Relaxed structures: FeAg2ZnO4

One point defect at a time was put into FeAg2ZnO4: Ag vacancy (site 1 of 2); Fe-on-Ag antisite (site 2 of 2). The perfect cell has 32 atoms. Its lattice was held, and the atoms relaxed.

FeAg2ZnO4 (P2/m), spin-polarized, relaxed in r2SCAN:
{"group": "P2/m", "cell": {"a": 5.204, "b": 3.028, "c": 6.483, "beta": 107.76}, "sites": [["Ag", "1a", 0, 0, 0], ["Ag", "1e", 0.5, 0.5, 0], ["Fe", "1g", 0.5, 0, 0.5], ["O", "2m", 0.1385, 0, 0.3388], ["O", "2n", 0.4099, 0.5, 0.6684], ["Zn", "1f", 0, 0.5, 0.5]]}

FeAg2ZnO4 (P2/m), spin-polarized, relaxed in PBEsol (doubtful):
{"group": "P2/m", "cell": {"a": 5.217, "b": 2.914, "c": 6.374, "beta": 107.04}, "sites": [["Ag", "1a", 0, 0, 0], ["Ag", "1e", 0.5, 0.5, 0], ["Fe", "1g", 0.5, 0, 0.5], ["O", "2m", 0.1397, 0, 0.3396], ["O", "2n", 0.4228, 0.5, 0.6635], ["Zn", "1f", 0, 0.5, 0.5]]}

A neutral Ag vacancy (site 1 of 2) in FeAg2ZnO4 (P2/m), 32-atom cell, spin-polarized, relaxed in r2SCAN:
{"group": "C2/m", "cell": {"a": 10.408, "b": 12.111, "c": 6.967, "beta": 117.59}, "sites": [["Ag", "2b", 0, 0.5, 0], ["Ag", "4g", 0, 0.2516, 0], ["Ag", "8j", 0.2477, 0.1248, 0.0007], ["Fe", "2c", 0, 0, 0.5], ["Fe", "2d", 0, 0.5, 0.5], ["Fe", "4h", 0, 0.2505, 0.5], ["O", "4i", 0.0987, 0.5, 0.3393], ["O", "4i", 0.102, 0, 0.3521], ["O", "8j", 0.1013, 0.2526, 0.3409], ["O", "8j", 0.1252, 0.1292, 0.6699], ["O", "8j", 0.1267, 0.3757, 0.6671], ["Zn", "8j", 0.2456, 0.1236, 0.494]]}

A neutral Ag vacancy (site 1 of 2) in FeAg2ZnO4 (P2/m), 32-atom cell, spin-polarized, relaxed in PBEsol (doubtful):
{"group": "C2/m", "cell": {"a": 10.433, "b": 11.654, "c": 6.954, "beta": 118.79}, "sites": [["Ag", "2b", 0, 0.5, 0], ["Ag", "4g", 0, 0.2506, 0], ["Ag", "8j", 0.2491, 0.1255, 0.9996], ["Fe", "2c", 0, 0, 0.5], ["Fe", "2d", 0, 0.5, 0.5], ["Fe", "4h", 0, 0.2513, 0.5], ["O", "4i", 0.0981, 0.5, 0.3393], ["O", "4i", 0.1005, 0, 0.349], ["O", "8j", 0.1009, 0.2528, 0.3406], ["O", "8j", 0.1183, 0.1277, 0.6656], ["O", "8j", 0.1212, 0.3758, 0.6646], ["Zn", "8j", 0.2459, 0.1236, 0.494]]}

A neutral Fe-on-Ag antisite (site 2 of 2) in FeAg2ZnO4 (P2/m), 32-atom cell, spin-polarized, relaxed in r2SCAN:
{"group": "C2/m", "cell": {"a": 10.408, "b": 12.111, "c": 6.967, "beta": 117.59}, "sites": [["Ag", "2b", 0, 0.5, 0], ["Ag", "4g", 0, 0.2461, 0], ["Ag", "8j", 0.2493, 0.1235, 0.9961], ["Fe", "2a", 0, 0, 0], ["Fe", "8j", 0.2479, 0.1259, 0.4941], ["O", "4i", 0.1022, 0, 0.2949], ["O", "4i", 0.1295, 0.5, 0.3413], ["O", "8j", 0.1198, 0.2465, 0.3305], ["O", "8j", 0.148, 0.1233, 0.6583], ["O", "8j", 0.1483, 0.3749, 0.6664], ["Zn", "2c", 0, 0, 0.5], ["Zn", "2d", 0, 0.5, 0.5], ["Zn", "4h", 0, 0.2499, 0.5]]}

A neutral Fe-on-Ag antisite (site 2 of 2) in FeAg2ZnO4 (P2/m), 32-atom cell, spin-polarized, relaxed in PBEsol (doubtful):
{"group": "C2/m", "cell": {"a": 10.433, "b": 11.654, "c": 6.954, "beta": 118.79}, "sites": [["Ag", "2b", 0, 0.5, 0], ["Ag", "4g", 0, 0.25, 0], ["Ag", "8j", 0.2454, 0.1238, 0.9941], ["Fe", "2a", 0, 0, 0], ["Fe", "8j", 0.2487, 0.1249, 0.4942], ["O", "4i", 0.1152, 0, 0.3005], ["O", "4i", 0.1321, 0.5, 0.3423], ["O", "8j", 0.1309, 0.2531, 0.3378], ["O", "8j", 0.1485, 0.1234, 0.6527], ["O", "8j", 0.1508, 0.3748, 0.665], ["Zn", "2c", 0, 0, 0.5], ["Zn", "2d", 0, 0.5, 0.5], ["Zn", "4h", 0, 0.2507, 0.5]]}
